Relaxed surfaces of Ca3MoO6 (P21/c)

Miller indices refer to the conventional cell with roughly a = 5.5 Å, b = 5.8 Å, c = 9.7 Å, beta = 124.7°. A slab's termination, or an adsorbate's site, needn't be the most stable one. Unless it was free, the lattice is the bulk crystal's, which may come from another functional.

A (10-1) slab (12 Ca, 4 Mo and 24 O atoms), relaxed in r2SCAN:
40
Lattice="5.812 0 0 0 7.9738 0 0 0 25.6734" pbc="T T F"
O 0.566 3.763 7.739
O 3.283 6.203 7.967
O 1.208 7.852 7.994
O 3.302 1.581 8.292
Ca 2.595 3.933 8.376
Ca 5.655 1.816 8.457
Ca 5.633 5.743 8.452
Mo 2.864 7.815 8.744
O 4.663 7.661 9.549
O 4.493 4.301 10.009
O 1.392 4.782 10.299
O 2.206 7.738 10.458
O 0.452 2.225 10.677
Mo 0.028 3.992 11.312
Ca 3.23 5.842 11.431
Ca 0.072 7.919 11.399
Ca 2.627 1.86 11.736
O 5.468 5.749 12.087
O 4.303 3.319 12.437
O 4.081 0.359 12.848
O 1.175 3.571 12.825
O 1.397 0.611 13.237
O 2.563 6.155 13.586
Ca 5.533 2.07 13.938
Ca 0.324 6.062 14.242
Ca 2.978 3.985 14.274
Mo 2.934 7.912 14.361
O 3.358 1.705 14.997
O 5.112 4.165 15.216
O 4.298 7.122 15.374
O 1.587 7.603 15.664
O 1.757 4.243 16.125
Mo 5.77 4.088 16.929
Ca 2.749 2.114 17.216
Ca 2.727 6.161 17.222
Ca 5.5 7.971 17.298
O 0.397 2.349 17.381
O 4.114 4.052 17.68
O 0.377 5.701 17.706
O 3.472 0.167 17.935

A (001) slab (12 Ca, 4 Mo and 24 O atoms), relaxed in r2SCAN with the first 16 atoms held:
40
Lattice="5.5125 0 0 0 5.812 0 0 0 29.7507" pbc="T T F"
Ca 5.48 0 12.072
Mo 2.723 2.906 12.072
O 1.158 3.924 12.475
O 1.8 1.308 12.647
O 3.355 3.221 13.864
Ca 0.053 2.557 14.011
Ca 2.621 5.463 14.12
O 4.831 0.315 14.267
O 0.874 4.214 15.484
O 1.516 1.018 15.655
Mo 5.463 0 16.059
Ca 2.707 2.906 16.059
O 3.898 4.794 16.462
O 4.539 1.598 16.634
O 0.583 5.497 17.851
Ca 2.793 0.349 17.998
O 0.805 4.457 7.324
O 1.471 1.162 7.871
Ca 2.683 3.079 7.937
Mo 0.164 5.808 8.309
O 4.453 1.49 8.521
O 4.064 4.717 8.637
Ca 2.936 0.413 9.984
O 0.775 5.419 9.976
Ca 5.321 3.175 10.069
O 2.119 2.66 10.245
O 3.679 4.486 11.531
O 4.275 1.842 11.618
Ca 5.358 3.253 18.115
O 2.074 2.609 18.246
O 3.533 4.571 19.575
O 4.255 1.927 19.686
Mo 2.627 2.896 20.073
Ca 5.476 5.784 20.063
O 1.014 3.83 20.408
O 1.782 1.262 20.588
Ca 5.31 2.424 21.818
Ca 2.87 5.483 21.846
O 3.186 3.216 21.86
O 4.871 0.328 22.184

A (010) slab (12 Ca, 4 Mo and 24 O atoms), relaxed in r2SCAN:
40
Lattice="5.5125 0 0 0.0329 7.9737 0 0 0 26.9348" pbc="T T F"
O 1.099 4.693 7.726
O 3.956 3.677 8.26
O 0.661 2.185 8.876
Mo 0.094 3.958 8.962
Ca 2.827 5.566 9.081
Ca 0.101 0.018 9.208
O 5.001 5.887 9.417
Ca 2.848 2.252 9.698
O 2.078 7.539 10.101
O 1.52 4.287 10.341
O 4.259 0.574 10.855
O 4.494 3.584 10.876
Ca 5.525 5.678 11.623
O 2.043 1.784 11.773
Mo 2.752 7.945 11.903
Ca 2.73 3.918 12.241
O 3.331 6.173 12.239
Ca 5.37 1.988 12.279
O 1.111 7.52 12.729
O 3.655 0.534 13.455
O 0.915 4.521 13.479
O 3.851 3.533 14.206
O 0.558 2.186 14.696
Ca 2.631 5.975 14.656
Ca 5.503 7.905 14.693
Mo 5.491 3.958 15.032
O 4.815 5.771 15.162
Ca 2.753 1.691 15.312
O 1.519 4.561 16.08
O 1.754 7.571 16.059
O 4.26 0.3 16.593
O 4.818 3.552 16.834
Ca 0.109 6.239 17.237
O 2.228 1.9 17.518
Ca 2.874 4.004 17.727
Ca 0.055 1.579 17.854
Mo 2.867 7.945 17.973
O 3.433 6.172 18.059
O 1.217 7.664 18.675
O 3.839 0.706 19.209

A (111) slab (24 Ca, 8 Mo and 48 O atoms), relaxed in r2SCAN:
80
Lattice="8.0104 0 0 -0.4007 11.3115 0 0 0 26.2337" pbc="T T F"
O 0.46 9.652 7.777
O -0.071 4.049 7.921
O 4.306 0.508 8.01
O 4.006 6.075 7.992
O 6.396 8.022 8.197
Ca 6.091 5.671 8.535
Ca 4.179 2.537 8.702
Ca 4.132 8.126 8.699
Ca 2.088 5.533 8.809
Ca 6.231 0.012 8.989
Mo -0.014 8.468 8.992
Ca 2.211 10.887 8.955
O 6.393 2.288 9.167
Mo 0.193 2.804 9.172
O 2.063 3.207 9.216
O 0.627 0.97 9.275
O 1.914 8.355 9.426
O 0.05 6.582 9.475
O 4.237 10.15 10.172
O 4.977 4.543 10.321
O 7.374 9.455 10.364
O 0.008 3.507 10.834
O 4.587 7.259 10.77
O 3.928 1.52 10.853
O 2.508 5.494 11.112
Ca 0.46 0.048 11.556
O 6.238 0.46 11.629
Ca 5.885 2.775 11.587
Ca 0.26 5.697 11.622
Ca 2.289 3.101 11.666
Mo 4.36 5.641 11.716
O 2.184 10.618 11.678
Mo 3.973 11.189 11.738
Ca 2.574 8.295 11.778
Ca 6.27 8.313 12.119
O 6.117 5.863 12.431
O 4.051 4.021 12.768
O 0.511 7.657 12.76
O 4.556 9.648 12.8
O 1.072 1.689 13.021
O 3.636 6.714 13.212
O -0.249 10.066 13.433
O 4.197 0.746 13.474
O 0.658 4.382 13.466
O 6.601 2.54 13.802
Ca 6.448 0.09 14.115
Ca 2.134 0.108 14.456
Mo 0.348 2.761 14.518
Mo 0.334 8.526 14.496
Ca 4.448 2.706 14.612
Ca 2.419 5.302 14.567
Ca 6.834 5.628 14.647
O 6.48 7.942 14.604
O 2.123 9.096 14.555
Ca 4.248 8.355 14.678
O 2.2 2.909 15.122
O 4.7 4.896 15.4
O 0.781 6.883 15.38
O 0.121 1.144 15.463
O 7.742 3.86 15.912
O 4.944 10.259 15.87
O 0.071 9.565 16.062
O 2.795 0.048 16.807
O 4.659 1.821 16.758
O 2.645 5.196 17.018
O 4.081 7.433 16.958
Mo 4.515 5.599 17.062
O 6.326 6.115 17.067
Ca 6.487 8.391 17.244
Mo 4.321 11.246 17.242
Ca 2.096 8.827 17.278
Ca 2.62 2.87 17.425
Ca 0.576 0.277 17.535
Ca 0.529 5.866 17.532
Ca 6.628 2.732 17.699
O 6.323 0.381 18.036
O 0.702 2.328 18.241
O 0.403 7.895 18.224
O 4.78 4.354 18.313
O 3.847 10.062 18.457

A (11-3) slab (24 Ca, 8 Mo and 48 O atoms), relaxed in r2SCAN:
80
Lattice="8.0104 0 0 0.446 11.2777 0 0 0 25.9918" pbc="T T F"
O 3.669 6.739 7.634
O 8.06 3.335 7.789
O 0.597 9.089 7.819
O 3.903 1.673 8.033
O 5.817 0.009 8.203
Ca 6.191 2.555 8.48
Ca 0.238 5.35 8.556
Ca 0.466 11.063 8.638
Ca 1.886 2.603 8.724
Ca 6.729 8.51 8.728
O 6.052 6.24 8.804
Ca 2.422 8.515 8.769
Mo 4.153 0.124 8.965
Mo 4.209 5.744 8.982
O 2.24 0.026 9.125
O 2.554 4.804 9.053
O 4.578 9.492 9.146
O 4.984 4.089 9.669
O 0.809 7.289 10.058
O 7.62 1.686 10.17
O 3.856 6.687 10.461
O 7.729 9.839 10.459
O 4.534 0.707 10.619
O 8.077 4.407 10.693
O 2.024 2.562 11.047
Ca 2.028 5.453 11.433
Ca 4.486 8.634 11.411
O 2.213 9.179 11.445
Ca 4.239 2.862 11.517
Ca 6.171 5.458 11.465
Mo 0.432 8.424 11.519
Mo 0.204 2.739 11.636
O 6.621 7.751 11.618
Ca 2.311 0.202 11.787
Ca 6.426 0.12 11.967
O 6.401 2.903 12.225
O 0.419 1.105 12.649
O 1.01 7.026 12.729
O 3.86 4.733 12.773
O 5.012 10.257 12.876
O 8.085 9.506 13.116
O 0.78 3.752 13.219
O 3.631 1.459 13.263
O 4.221 7.38 13.343
O 6.25 5.582 13.767
Ca 6.225 8.365 14.025
Ca 2.329 8.283 14.205
O 6.03 0.734 14.374
Mo 4.436 5.746 14.355
Mo 4.208 0.062 14.473
Ca 6.479 3.028 14.527
Ca 0.402 5.623 14.475
O 2.874 10.584 14.546
Ca 2.612 3.032 14.559
Ca 0.6 11.129 14.581
O 2.617 5.923 14.944
O 4.573 4.078 15.299
O 8.117 7.779 15.373
O 0.784 1.799 15.531
O 5.368 9.924 15.533
O 5.03 6.799 15.822
O 3.831 1.196 15.934
O 7.666 4.396 16.323
O 0.508 10.271 16.846
O 2.086 3.681 16.939
O 2.4 8.459 16.866
Mo 0.431 2.742 17.01
Mo 0.488 8.361 17.027
O 6.599 2.246 17.188
Ca 2.665 11.248 17.222
Ca 2.754 5.883 17.268
Ca 6.368 11.253 17.264
Ca 4.402 3.136 17.436
Ca 4.621 8.7 17.354
Ca 6.459 5.931 17.512
O 6.833 8.477 17.789
O 0.737 6.812 17.959
O 4.591 5.15 18.203
O 4.489 10.674 18.172
O 0.971 1.746 18.358

A (011) slab (36 Ca, 12 Mo and 72 O atoms), relaxed in r2SCAN with the first 44 atoms held:
120
Lattice="11.025 0 0 -5.4796 9.8671 0 0 0 29.1102" pbc="T T F"
Ca 2.74 1.913 12.207
Ca 8.252 1.913 12.207
Ca 0 6.847 12.207
Ca 5.512 6.847 12.207
O 0.907 3.148 12.925
O 6.42 3.148 12.925
Ca 2.654 4.986 13.131
Ca 8.166 4.986 13.131
O -3.388 9.821 13.245
O 2.124 9.821 13.245
O -1.191 8.285 13.495
O 4.322 8.285 13.495
O -3.68 7.152 13.602
O 1.833 7.152 13.602
Ca -0.119 0.464 13.695
Ca 5.393 0.464 13.695
O -0.648 5.258 13.754
O 4.864 5.258 13.754
O 3.931 2.699 13.97
O 9.443 2.699 13.97
Mo -0.016 3.625 14.555
Mo 5.496 3.625 14.555
Mo -2.756 8.558 14.555
Mo 2.756 8.558 14.555
O 1.549 4.551 15.14
O 7.062 4.551 15.14
O 0.616 1.992 15.356
O 6.128 1.992 15.356
Ca 0.086 6.786 15.415
Ca 5.599 6.786 15.415
O 3.647 0.098 15.508
O 9.16 0.098 15.508
O -4.322 8.832 15.615
O 1.191 8.832 15.615
O -2.124 7.296 15.865
O 3.388 7.296 15.865
Ca 2.826 2.263 15.979
Ca 8.338 2.263 15.979
O -0.94 4.102 16.186
O 4.572 4.102 16.186
Ca -0.033 0.403 16.903
Ca 5.48 0.403 16.903
Ca -2.773 5.337 16.903
Ca 2.74 5.337 16.903
Ca 0.443 4.076 7.741
O 1.111 9.761 8.206
O 1.196 6.006 8.294
O -4.532 9.529 8.3
Ca 2.295 7.849 8.476
Ca 2.757 1.209 8.618
O 3.82 5.773 8.562
O -3.134 6.355 8.563
Ca 8.23 1.463 8.696
O -0.509 1.877 8.89
O 2.161 3.487 8.896
O 7.347 3.584 8.92
O 4.869 1.752 9.046
O -1.154 4.668 9.029
Ca 5.751 6.987 9.024
Ca -0.762 6.959 9.064
O -1.543 9.138 9.24
O 3.912 9.231 9.217
Mo 0.022 0.232 9.75
Mo 5.514 0.173 9.758
Mo 8.15 4.983 9.754
Mo 2.72 5.059 9.853
O 0.789 8.292 10.378
O 1.569 1.074 10.484
O 7.04 1.105 10.533
Ca 5.713 3.207 10.664
O 6.52 5.418 10.695
O 6.054 8.454 10.708
Ca -0.111 3.286 10.812
O 1.207 5.245 10.922
O 3.441 6.587 10.898
O 3.566 3.91 11.047
O -1.916 6.492 10.973
O 8.743 3.836 11.23
Ca -2.689 8.659 11.314
O 10.077 0.827 11.417
Ca 2.946 8.767 11.39
O 4.604 0.577 11.473
O 6.388 6.673 17.637
O 0.915 6.423 17.693
Ca 2.566 8.35 17.72
Ca -2.824 8.458 17.796
O 2.249 3.413 17.88
O 1.883 0.758 18.138
O 7.426 3.34 18.064
O 7.551 0.663 18.212
O 9.785 2.005 18.188
Ca 0.078 3.964 18.298
O 4.472 1.831 18.415
Ca 5.279 4.043 18.446
O -0.541 8.663 18.402
O 3.952 6.145 18.577
O -1.602 6.176 18.627
O 4.723 8.825 18.733
Mo 8.272 2.191 19.258
Mo 2.842 2.266 19.357
Mo -0.054 7.018 19.36
Mo 5.478 7.077 19.353
O 1.601 7.886 19.893
O -3.969 7.979 19.87
Ca 0.729 0.291 20.047
Ca 5.241 0.263 20.086
O 1.121 2.582 20.081
O 6.123 5.497 20.064
O 3.645 3.666 20.19
O 8.831 3.763 20.214
O 0.476 5.373 20.22
Ca 2.762 5.787 20.414
O 3.101 0.895 20.548
O 7.172 1.477 20.548
Ca -2.79 6.041 20.493
Ca 3.217 9.268 20.635
O 9.796 1.244 20.817
O -0.98 7.588 20.81
O 4.402 7.356 20.904
Ca -0.476 3.174 21.369

A (11-1) slab (18 Ca, 6 Mo and 36 O atoms), relaxed in r2SCAN with the first 20 atoms held:
60
Lattice="7.9738 0 0 -0.0227 8.0104 0 0 0 26.0077" pbc="T T F"
Ca 2.014 1.662 11.51
O 7.361 3.056 11.587
Ca 1.893 5.796 11.646
O 3.532 7.924 11.653
O 4.351 3.033 11.982
Ca 5.99 5.161 11.99
O 0.522 7.901 12.049
Ca 5.891 1.285 12.126
O 6.128 7.163 13.137
O 3.362 5.164 13.386
O 0.353 5.56 13.384
O 2.152 2.702 13.57
Mo 3.941 3.37 13.818
Ca 7.928 3.37 13.818
Ca 3.93 7.375 13.818
Mo 7.917 7.375 13.818
O 5.731 4.038 14.065
O 4.52 1.576 14.249
O 7.53 1.18 14.252
O 1.732 7.587 14.498
O 3.331 4.094 7.646
Ca 1.852 5.725 7.713
O 7.441 7.228 7.7
Ca 1.991 2.388 7.866
O 0.388 4.049 7.989
O 4.389 7.401 7.976
Ca 6.179 1.064 8.069
Ca 5.973 5.592 8.145
O 6.119 3.276 9.063
O 0.34 1.733 9.346
O 3.342 1.382 9.43
O 2.177 6.874 9.596
Ca 3.985 3.628 9.752
Mo 7.852 3.55 9.79
Ca -0.001 7.557 9.842
Mo 3.951 7.601 9.793
O 5.772 0.249 10.105
O 7.48 5.363 10.222
O 4.577 5.814 10.198
O 1.729 3.777 10.357
Ca 1.998 5.517 15.51
O 7.374 6.827 15.6
Ca 1.943 1.496 15.676
O 3.576 3.713 15.702
O 0.697 3.656 15.944
O 4.308 6.684 15.856
Ca 5.967 1.092 16.112
Ca 5.84 5.012 16.182
O 3.624 1.018 17.224
O 0.097 1.387 17.213
O 6.085 2.991 17.407
Mo 0.05 3.267 17.606
O 2.102 6.893 17.587
Mo 3.945 7.122 17.566
O 7.514 4.988 17.95
Ca 7.87 7.224 17.915
Ca 3.814 3.159 18.004
O 5.603 7.7 18.127
O 4.228 5.436 18.204
O 1.447 3.172 18.687
